Relaxed structures from a DFT study of self-trapped holes (a peroxide at charge +2) in amorphous InGaZnO4 of low density (5.53 g/cm³)

They can include metastable forms and reference structures, such as a clean host or a free molecule. Learned potentials proposed many of the starting structures, and made any amorphous part.

A periodic cell (24 Ga, 24 In, 96 O and 24 Zn atoms, charge +2), relaxed in r2SCAN:
168
Lattice="13.1425 0 0 0 13.1425 0 0 0 13.1425" pbc="T T T"
O 3.723 0.095 0.094
Zn 5.381 4.369 0.117
O 11.221 1.05 0.31
Zn 7.486 2.196 0.4
Zn 10.188 6.93 0.388
O 12.019 7.498 0.366
O 5.412 10.757 0.37
O 3.579 5.072 0.601
O 11.304 4.397 0.772
Ga 6.638 12.095 0.925
Ga 2.358 8.27 1.018
O 4.188 7.836 1.146
Ga 8.407 9.668 1.064
In 11.84 9.702 1.079
O 7.068 8.359 1.178
O 2.626 10.099 1.168
O 0.856 12.998 1.24
Zn 2.383 3.594 1.319
In 12.915 5.655 1.407
O 6.225 5.431 1.463
O 9.979 8.836 1.546
Ga 5.4 9.219 1.464
Ga 12.232 0.276 1.635
O 8.09 11.319 1.618
Zn 3.94 0.587 1.942
In 9.508 4.122 1.879
Ga 4.51 6.13 1.948
O 9.099 6.177 1.873
O 11.575 11.703 1.972
O 8.152 2.407 2.184
Ga 7.282 6.765 2.235
O 1.425 7.183 2.23
O 5.904 0.032 2.283
O 3.655 2.427 2.272
In 1.533 11.344 2.368
O 0.969 4.257 2.572
O 0.087 9.632 2.612
O 12.157 1.584 2.966
O 11.977 6.751 3.1
O 5.642 9.876 3.158
O 3.323 12.386 3.316
O 3.647 5.13 3.363
O 5.452 6.981 3.395
In 10.038 7.764 3.369
Ga 0.274 7.975 3.46
In 6.937 1.53 3.571
Ga 3.964 3.325 3.8
O 10.323 3.934 3.768
O 7.985 7.531 3.807
In 5.304 11.742 3.898
In 11.83 11.271 4.048
In 10.407 1.857 4.102
Ga 1.633 5.12 4.134
O 0.639 11.99 4.103
In 0.114 2.743 4.283
O 10.737 9.551 4.359
O 5.589 2.929 4.518
Zn 6.245 8.566 4.491
Zn 11.418 5.366 4.588
Ga 4.132 6.528 4.725
O 2.351 3.415 4.813
O 10.822 12.956 4.81
O 6.136 0.207 4.973
O 8.574 1.509 5.012
O 2.273 6.585 4.999
O 0.005 4.682 5.052
In 2.26 12.893 5.098
O 0.189 8.283 5.26
O 10.334 6.84 5.358
Zn 8.372 6.59 5.561
O 4.488 8.18 5.564
Zn 9.109 12.803 5.738
O 0.896 1.271 5.777
O 11.603 2.315 5.822
O 5.275 10.876 5.812
O 3.582 1.295 5.949
O 7.949 11.383 5.924
In 11.438 8.591 6.044
Zn 6.049 4.186 6.081
Ga 5.39 1.35 6.212
O 4.836 5.577 6.152
O 7.947 4.847 6.309
O 7.239 8.054 6.283
Ga 2.252 2.458 6.428
Zn 8.383 2.824 6.404
Zn 1.467 7.457 6.519
O 2.537 11.521 6.528
In 12.088 0.346 6.593
In 3.686 9.809 6.562
O 12.296 11.328 6.683
Zn 8.028 9.685 6.882
Ga 6.438 11.791 6.903
O 6.5 2.556 7.056
In 5.575 7.209 7.258
O 9.847 9.373 7.422
Zn 0.92 10.854 7.393
Zn 11.59 3.248 7.482
O 10.048 12.997 7.523
O 5.52 0.073 7.636
O 1.938 9.12 7.562
Zn 10.669 11.155 7.845
O 9.547 3.143 7.961
O 2.144 3.243 7.999
O 11.956 8.146 8.019
O 1.398 6.649 8.301
O 4.671 8.821 8.254
O 7.043 10.737 8.343
In 8.226 4.934 8.418
O 12.125 1.38 8.537
O 12.407 4.548 8.519
Zn 1.216 4.791 8.681
O 6.53 6.121 8.722
Ga 10.233 8.029 8.678
O 9.852 6.228 8.814
In 9.741 1.302 8.983
Ga 0.142 7.664 9.15
O 1.203 11.787 9.077
Ga 5.902 0.993 9.172
O 5.023 2.631 9.55
In 2.83 8.742 9.531
O 7.675 0.951 9.591
Zn 3.075 2.766 9.657
Ga 11.323 5.366 9.71
In 5.787 9.931 9.687
O 11.306 11.098 9.728
In 3.007 12.345 9.936
Ga 0.124 1.262 9.981
O 0.823 9.005 10.216
O 2.006 1.204 10.262
O 7.692 4.146 10.332
Zn 5.588 6.697 10.319
O 3.719 7.116 10.349
O 9.696 8.692 10.274
O 3.914 10.43 10.337
O 4.887 0.027 10.414
O 12.317 6.739 10.422
O 2.177 4.346 10.53
O 10.244 11.793 10.578
Ga 5.957 3.667 10.709
O 6.592 8.345 10.752
In 0.271 10.99 10.796
O 10.454 4.41 10.974
O 9.941 1.367 11.073
O 12.735 2.734 11.075
Ga 10.307 10.066 11.344
O 12.945 13.081 11.276
Zn 8.179 0.634 11.375
O 5.175 5.148 11.442
Ga 8.248 8.157 11.389
Ga 8.8 4.804 11.649
Ga 0.971 3.69 11.796
O 2.057 11.694 11.796
In 2.96 5.944 11.863
Zn 11.129 13.115 11.864
Zn 0.119 7.217 12.039
O 8.801 6.583 12.148
Zn 5.108 0.865 12.157
O 11.898 10.273 12.231
O 5.918 2.692 12.39
In 11.029 2.899 12.391
O 8.783 9.676 12.366
O 1.924 7.729 12.485
In 1.658 0.512 12.563
O 0.771 5.284 12.69
O 7.035 0.303 12.816
Zn 3.59 11.152 12.871
O 1.756 2.538 12.98
O 8.848 3.537 13.002

A periodic cell (24 Ga, 24 In, 96 O and 24 Zn atoms, charge +2), relaxed in HSE06:
168
Lattice="13.1425 0 0 0 13.1425 0 0 0 13.1425" pbc="T T T"
O 3.713 0.109 0.113
Zn 5.369 4.397 0.091
O 11.231 1.062 0.312
Zn 7.478 2.203 0.399
Zn 10.175 6.909 0.399
O 12.003 7.482 0.379
O 5.406 10.767 0.395
O 3.572 5.098 0.579
O 11.293 4.386 0.782
Ga 6.636 12.103 0.94
Ga 2.343 8.272 1.024
Ga 8.408 9.666 1.062
In 11.83 9.697 1.083
O 4.174 7.863 1.172
O 7.065 8.371 1.192
O 2.589 10.103 1.186
O 0.848 12.994 1.241
Zn 2.382 3.604 1.303
O 6.213 5.456 1.441
In 12.903 5.644 1.409
Ga 5.402 9.229 1.483
Ga 12.229 0.286 1.641
O 9.977 8.845 1.566
O 8.102 11.324 1.585
In 9.501 4.111 1.881
Ga 4.508 6.147 1.935
O 9.085 6.158 1.872
Zn 3.939 0.596 1.964
O 11.578 11.709 1.974
O 8.122 2.434 2.184
Ga 7.279 6.767 2.229
O 1.408 7.193 2.235
O 5.905 0.034 2.296
O 3.651 2.441 2.26
In 1.508 11.347 2.378
O 0.972 4.27 2.559
O 0.069 9.63 2.601
O 12.162 1.577 2.99
O 11.959 6.751 3.09
O 5.66 9.907 3.164
O 3.65 5.146 3.345
O 3.312 12.39 3.33
O 5.458 6.987 3.385
In 10.036 7.775 3.375
Ga 0.25 7.977 3.45
In 6.939 1.544 3.576
Ga 3.972 3.346 3.774
O 10.321 3.914 3.759
O 7.996 7.524 3.796
In 5.292 11.758 3.912
In 11.812 11.284 4.039
In 10.425 1.858 4.134
Ga 1.637 5.117 4.122
O 0.627 11.973 4.11
In 0.123 2.735 4.291
O 10.758 9.551 4.372
O 5.597 2.955 4.475
Zn 6.25 8.569 4.476
Zn 11.416 5.357 4.563
Ga 4.133 6.539 4.713
O 2.365 3.416 4.796
O 10.824 12.954 4.826
O 6.135 0.223 4.962
O 8.583 1.519 5.005
O 0.007 4.668 5.024
O 2.281 6.568 4.999
In 2.246 12.887 5.101
O 10.337 6.841 5.345
O 0.175 8.258 5.251
O 4.492 8.191 5.543
Zn 8.376 6.59 5.553
O 0.911 1.28 5.763
O 11.62 2.307 5.838
O 5.263 10.9 5.821
Zn 9.107 12.815 5.752
O 7.947 11.395 5.948
O 3.587 1.284 5.95
Zn 6.055 4.188 6.039
In 11.438 8.566 6.042
O 4.857 5.594 6.128
Ga 5.39 1.33 6.223
O 7.951 4.851 6.321
O 7.25 8.064 6.269
Ga 2.271 2.462 6.41
Zn 8.369 2.824 6.413
Zn 1.467 7.452 6.51
O 2.542 11.504 6.5
In 12.085 0.35 6.61
In 3.696 9.803 6.554
O 12.317 11.37 6.724
Zn 8.05 9.689 6.888
Ga 6.437 11.774 6.923
O 6.483 2.562 7.026
In 5.595 7.208 7.227
O 9.868 9.371 7.428
Zn 0.944 10.866 7.411
Zn 11.581 3.22 7.522
O 1.957 9.116 7.543
O 10.047 13.007 7.543
O 5.541 0.071 7.645
Zn 10.694 11.162 7.865
O 9.534 3.128 7.974
O 2.167 3.259 7.973
O 11.958 8.13 8.011
O 4.678 8.787 8.229
O 1.392 6.655 8.3
In 8.223 4.949 8.417
O 7.03 10.715 8.351
O 12.139 1.374 8.546
O 12.404 4.543 8.53
Zn 1.214 4.792 8.666
O 6.538 6.138 8.703
Ga 10.245 8.026 8.681
O 9.853 6.227 8.814
In 9.712 1.299 8.992
O 1.218 11.789 9.1
Ga 5.89 0.981 9.191
Ga 0.142 7.668 9.151
In 2.83 8.738 9.499
O 7.662 0.939 9.601
O 5.027 2.623 9.552
Zn 3.069 2.773 9.643
Ga 11.324 5.369 9.713
In 5.777 9.887 9.667
O 11.31 11.111 9.758
Ga 0.128 1.253 9.993
In 3.007 12.344 9.958
O 0.836 9.017 10.188
O 3.91 10.432 10.242
O 2.004 1.208 10.26
O 7.689 4.164 10.324
Zn 5.577 6.695 10.298
O 9.706 8.684 10.274
O 4.869 0.036 10.429
O 12.314 6.747 10.417
O 3.712 7.144 10.368
O 2.167 4.353 10.534
O 10.271 11.755 10.605
Ga 5.96 3.663 10.702
O 6.602 8.34 10.748
In 0.292 10.984 10.806
O 10.463 4.408 10.978
O 9.936 1.346 11.068
O 12.732 2.717 11.094
O 12.96 13.069 11.286
Zn 8.177 0.596 11.376
O 5.163 5.141 11.41
Ga 8.255 8.146 11.38
Ga 10.327 10.037 11.361
Ga 8.806 4.793 11.644
Ga 0.969 3.682 11.794
In 2.946 5.954 11.85
O 2.072 11.697 11.805
Zn 11.144 13.125 11.864
O 8.804 6.572 12.135
Zn 0.097 7.19 12.057
Zn 5.103 0.873 12.172
O 11.921 10.235 12.237
O 5.918 2.706 12.386
In 11.028 2.901 12.397
O 8.806 9.642 12.373
O 1.904 7.711 12.502
In 1.656 0.51 12.574
O 0.749 5.266 12.695
O 7.029 0.307 12.826
Zn 3.574 11.182 12.942
O 1.758 2.531 12.97
O 8.857 3.528 12.994

A periodic cell (24 Ga, 24 In, 96 O and 24 Zn atoms, charge +1, net moment 1 μB), relaxed in r2SCAN:
168
Lattice="13.1425 0 0 0 13.1425 0 0 0 13.1425" pbc="T T T"
O 3.708 0.077 0.07
Zn 5.404 4.345 0.124
O 11.31 1.124 0.328
Zn 7.579 2.102 0.291
Zn 10.164 6.977 0.355
O 12.016 7.472 0.366
O 5.393 10.744 0.354
O 3.594 5.056 0.6
O 11.316 4.373 0.752
Ga 6.627 12.082 0.901
Ga 2.357 8.268 1.022
Ga 8.411 9.65 1.024
In 11.806 9.741 1.048
O 4.187 7.827 1.145
O 7.057 8.351 1.192
O 2.637 10.093 1.172
Zn 2.374 3.589 1.312
O 0.887 13.009 1.266
In 12.899 5.655 1.383
O 6.225 5.423 1.474
Ga 5.396 9.219 1.462
O 9.982 8.84 1.573
O 8.052 11.281 1.622
Ga 12.268 0.303 1.656
In 9.512 4.111 1.842
Zn 3.927 0.572 1.919
Ga 4.513 6.125 1.949
O 9.104 6.175 1.853
O 11.577 11.746 1.986
O 8.194 2.351 2.127
Ga 7.294 6.758 2.223
O 1.431 7.184 2.239
O 5.895 0.029 2.257
O 3.621 2.407 2.28
In 1.533 11.33 2.369
O 0.966 4.268 2.56
O 0.072 9.637 2.572
O 12.182 1.581 3.006
O 11.977 6.747 3.093
O 5.618 9.876 3.162
O 3.324 12.382 3.318
O 3.638 5.132 3.36
O 5.441 6.981 3.402
In 10.041 7.762 3.364
Ga 0.254 7.989 3.435
In 6.948 1.544 3.531
O 10.315 3.938 3.746
Ga 3.961 3.324 3.789
O 7.983 7.521 3.802
In 5.318 11.756 3.888
In 10.411 1.864 4.102
Ga 1.637 5.141 4.111
In 11.824 11.292 4.053
O 0.653 11.963 4.12
In 0.127 2.761 4.303
O 10.747 9.561 4.343
O 5.617 2.975 4.456
Zn 6.251 8.565 4.477
Zn 11.414 5.367 4.571
Ga 4.132 6.539 4.73
O 2.352 3.429 4.813
O 10.818 12.969 4.838
O 6.133 0.24 4.94
O 8.576 1.52 5.007
O 0.01 4.707 5.042
O 2.281 6.585 5.009
In 2.27 12.9 5.096
O 0.195 8.3 5.238
O 10.338 6.85 5.344
Zn 8.379 6.615 5.562
O 4.493 8.196 5.568
O 0.913 1.278 5.783
O 11.612 2.335 5.82
O 5.26 10.908 5.814
Zn 9.121 12.826 5.801
O 3.608 1.315 5.93
O 7.94 11.414 5.944
Zn 6.064 4.205 6.026
In 11.442 8.609 6.032
Ga 5.416 1.353 6.217
O 4.851 5.596 6.154
O 7.954 4.87 6.295
O 7.249 8.09 6.276
Ga 2.272 2.465 6.428
Zn 8.393 2.848 6.385
Zn 1.456 7.467 6.511
In 12.088 0.365 6.609
In 3.685 9.822 6.565
O 2.553 11.556 6.561
O 12.311 11.354 6.678
Zn 8.065 9.712 6.894
Ga 6.43 11.78 6.929
O 6.508 2.588 7.022
In 5.588 7.235 7.255
O 9.887 9.403 7.384
Zn 0.921 10.87 7.388
Zn 11.606 3.253 7.494
O 1.933 9.134 7.548
O 5.545 0.089 7.639
O 10.064 13.012 7.583
O 9.548 3.166 7.947
O 2.171 3.249 7.999
O 11.957 8.086 7.984
Zn 10.765 11.176 7.969
O 1.418 6.66 8.3
O 4.66 8.834 8.26
In 8.229 4.956 8.405
O 7.025 10.726 8.365
O 12.157 1.42 8.516
O 12.424 4.578 8.5
Zn 1.235 4.798 8.687
O 6.552 6.163 8.718
Ga 10.234 8.063 8.661
O 9.855 6.25 8.783
In 9.716 1.36 9.026
Ga 0.14 7.668 9.14
O 1.179 11.803 9.069
Ga 5.91 0.947 9.218
In 2.828 8.72 9.532
O 7.677 0.885 9.638
O 5.028 2.589 9.562
Zn 3.075 2.739 9.665
Ga 11.323 5.397 9.679
In 5.776 9.914 9.72
O 11.349 10.88 9.745
Ga 0.093 1.263 9.998
In 2.973 12.32 9.959
O 9.598 8.749 10.193
O 0.841 8.989 10.207
O 1.985 1.189 10.279
O 7.686 4.137 10.3
Zn 5.598 6.676 10.331
O 3.726 7.095 10.349
O 12.319 6.751 10.419
O 3.898 10.408 10.375
O 4.869 13.118 10.422
O 2.2 4.338 10.527
Ga 5.968 3.628 10.719
In 0.166 10.975 10.745
O 6.566 8.334 10.791
O 10.451 4.435 10.931
O 12.752 2.773 11.041
O 9.982 1.439 11.073
Ga 10.289 10.216 11.199
Zn 8.287 0.15 11.295
O 12.865 13.088 11.283
O 5.191 5.122 11.442
Ga 8.259 8.146 11.355
O 9.645 11.949 11.455
Ga 8.795 4.796 11.617
Ga 0.987 3.692 11.792
O 1.992 11.674 11.788
In 2.963 5.938 11.873
Zn 0.115 7.258 12.033
Zn 11.058 13.112 11.967
O 8.793 6.564 12.12
Zn 5.13 0.837 12.161
O 11.88 10.243 12.222
In 11.034 2.918 12.332
O 5.927 2.67 12.397
O 8.861 9.55 12.384
O 1.931 7.733 12.487
In 1.632 0.495 12.554
O 0.798 5.288 12.682
O 7.036 0.257 12.768
Zn 3.561 11.131 12.837
O 1.75 2.526 12.976
O 8.846 3.547 12.978

A periodic cell (24 Ga, 24 In, 96 O and 24 Zn atoms, charge +1, net moment 1 μB), relaxed in HSE06:
168
Lattice="13.1425 0 0 0 13.1425 0 0 0 13.1425" pbc="T T T"
O 3.714 0.102 0.097
Zn 5.399 4.363 0.103
O 11.274 1.121 0.33
Zn 7.594 2.096 0.286
Zn 10.168 6.935 0.372
O 12.008 7.468 0.372
O 5.4 10.755 0.394
O 3.595 5.082 0.578
O 11.305 4.378 0.755
Ga 6.642 12.091 0.931
Ga 2.345 8.272 1.032
In 11.799 9.738 1.044
Ga 8.407 9.65 1.052
O 4.175 7.856 1.177
O 7.055 8.36 1.213
O 2.601 10.101 1.2
Zn 2.379 3.604 1.298
O 0.864 13.004 1.252
In 12.893 5.646 1.384
O 6.218 5.446 1.455
Ga 5.4 9.228 1.491
Ga 12.245 0.313 1.641
O 9.984 8.849 1.584
O 8.065 11.282 1.637
In 9.509 4.1 1.844
Zn 3.935 0.589 1.948
Ga 4.516 6.141 1.936
O 9.096 6.156 1.859
O 11.581 11.742 1.984
O 8.174 2.369 2.129
Ga 7.297 6.756 2.222
O 1.413 7.197 2.245
O 5.9 0.033 2.279
O 3.624 2.427 2.269
In 1.498 11.342 2.375
O 0.971 4.283 2.546
O 0.053 9.633 2.557
O 12.185 1.572 3.02
O 11.959 6.75 3.082
O 5.629 9.905 3.178
O 3.641 5.15 3.339
O 3.313 12.39 3.331
O 5.451 6.983 3.397
In 10.043 7.777 3.37
Ga 0.231 7.994 3.428
In 6.951 1.559 3.537
O 10.315 3.921 3.737
Ga 3.971 3.348 3.766
O 7.999 7.516 3.793
In 5.303 11.772 3.908
In 11.802 11.306 4.043
In 10.428 1.866 4.124
Ga 1.637 5.134 4.102
O 0.633 11.954 4.12
In 0.131 2.747 4.308
O 5.626 3 4.414
O 10.765 9.562 4.365
Zn 11.413 5.359 4.548
Zn 6.248 8.564 4.467
Ga 4.129 6.546 4.716
O 2.368 3.43 4.797
O 10.813 12.968 4.848
O 6.138 0.253 4.935
O 8.585 1.537 4.998
O 0.01 4.687 5.013
O 2.283 6.57 5.004
In 2.252 12.89 5.098
O 0.174 8.273 5.234
O 10.344 6.851 5.34
Zn 8.384 6.61 5.551
O 4.485 8.203 5.55
O 0.929 1.288 5.764
O 11.624 2.325 5.833
O 5.252 10.927 5.827
Zn 9.105 12.853 5.797
O 3.61 1.3 5.933
Zn 6.068 4.205 5.994
In 11.44 8.583 6.039
O 7.946 11.426 5.977
O 4.862 5.604 6.128
Ga 5.412 1.331 6.229
O 7.957 4.874 6.309
O 7.247 8.084 6.26
Ga 2.29 2.468 6.41
Zn 8.381 2.85 6.396
Zn 1.46 7.464 6.5
O 2.54 11.524 6.518
In 12.086 0.37 6.62
In 3.689 9.817 6.557
O 12.313 11.392 6.717
Zn 8.054 9.704 6.89
Ga 6.429 11.769 6.949
O 6.492 2.59 6.994
In 5.595 7.224 7.225
O 9.875 9.394 7.397
Zn 0.933 10.877 7.418
Zn 11.594 3.209 7.542
O 1.949 9.123 7.542
O 10.049 13.046 7.594
O 5.56 0.085 7.652
Zn 10.703 11.198 7.897
O 9.531 3.151 7.965
O 2.193 3.263 7.975
O 11.954 8.149 8.011
O 4.665 8.794 8.233
O 1.393 6.659 8.291
In 8.229 4.972 8.407
O 7.01 10.699 8.367
O 12.199 1.401 8.514
O 12.412 4.572 8.507
Zn 1.226 4.792 8.67
O 6.551 6.168 8.696
Ga 10.234 8.069 8.681
O 9.857 6.258 8.785
In 9.655 1.356 9.05
Ga 0.141 7.675 9.142
O 1.208 11.773 9.115
Ga 5.902 0.934 9.238
In 2.827 8.72 9.505
O 5.038 2.583 9.568
O 7.659 0.871 9.661
Zn 3.077 2.751 9.651
Ga 11.325 5.399 9.685
In 5.768 9.864 9.694
O 11.362 10.852 9.701
Ga 0.116 1.247 10.004
In 2.989 12.318 9.98
O 9.629 8.744 10.231
O 0.846 9 10.201
O 2.002 1.189 10.277
O 7.689 4.164 10.297
Zn 5.586 6.666 10.309
O 3.9 10.406 10.277
O 12.32 6.757 10.411
O 3.716 7.119 10.363
O 4.861 13.124 10.442
O 2.188 4.345 10.527
Ga 5.981 3.619 10.719
O 6.581 8.321 10.776
In 0.245 10.973 10.811
O 10.467 4.448 10.95
O 9.968 1.466 11.071
O 12.755 2.745 11.061
O 9.742 11.945 11.188
Zn 8.315 0.093 11.301
Ga 10.254 10.202 11.265
O 12.906 13.067 11.283
O 5.184 5.11 11.415
Ga 8.259 8.143 11.371
Ga 8.807 4.792 11.619
Ga 0.983 3.686 11.787
O 2.041 11.684 11.82
In 2.953 5.945 11.861
Zn 11.076 13.132 11.916
Zn 0.104 7.225 12.045
O 8.798 6.562 12.12
Zn 5.151 0.835 12.177
O 11.88 10.24 12.211
In 11.03 2.908 12.34
O 5.942 2.676 12.397
O 8.83 9.56 12.403
O 1.918 7.715 12.506
In 1.645 0.506 12.566
O 0.781 5.274 12.684
O 7.06 0.238 12.779
Zn 3.567 11.176 12.939
O 1.756 2.528 12.967
O 8.851 3.554 12.982
